Relaxed structures: MoSeTe on ZrSe2

In the stack, the two sheets are strained by up to about 3% to share a cell.

The stack (Mo9Se23Te9Zr7), relaxed in r2SCAN+rVV10:
48
Lattice="10.1584 0 0 -5.0792 8.7974 0 0 0 24.2534" pbc="T T F"
Se 4.353 0.839 7.018
Se 0.725 2.094 7.017
Se 7.256 3.35 7.017
Se 3.629 4.608 7.017
Se 0 5.864 7.019
Se -3.628 7.123 7.017
Se 2.904 8.379 7.017
Zr 0 0 8.567
Zr 6.531 1.258 8.565
Zr 2.903 2.513 8.565
Zr -0.724 3.769 8.566
Zr 5.805 5.027 8.563
Zr 2.178 6.285 8.564
Zr -1.452 7.54 8.565
Se 2.178 0.423 10.119
Se 8.709 1.675 10.122
Se 5.082 2.933 10.121
Se 1.449 4.185 10.116
Se -2.181 5.449 10.114
Se 4.354 6.701 10.121
Se 0.73 7.959 10.109
Te 0.312 2.126 13.774
Te 3.694 2.124 13.776
Te 7.079 2.126 13.775
Te -1.378 5.055 13.784
Te 2.006 5.062 13.782
Te 5.39 5.056 13.774
Te -3.077 7.984 13.779
Te 0.306 7.99 13.79
Te 3.694 7.993 13.777
Mo 0.31 0.17 15.646
Mo 3.693 0.171 15.65
Mo 7.082 0.172 15.649
Mo -1.383 3.101 15.647
Mo 2.003 3.103 15.647
Mo 5.388 3.103 15.646
Mo -3.076 6.033 15.648
Mo 3.698 6.036 15.648
Mo 0.311 6.035 15.652
Se 0.309 2.125 17.267
Se 3.695 2.125 17.267
Se 7.081 2.125 17.267
Se -1.384 5.056 17.268
Se 2.004 5.057 17.268
Se 5.388 5.057 17.267
Se -3.078 7.989 17.267
Se 0.309 7.99 17.269
Se 3.696 7.99 17.267
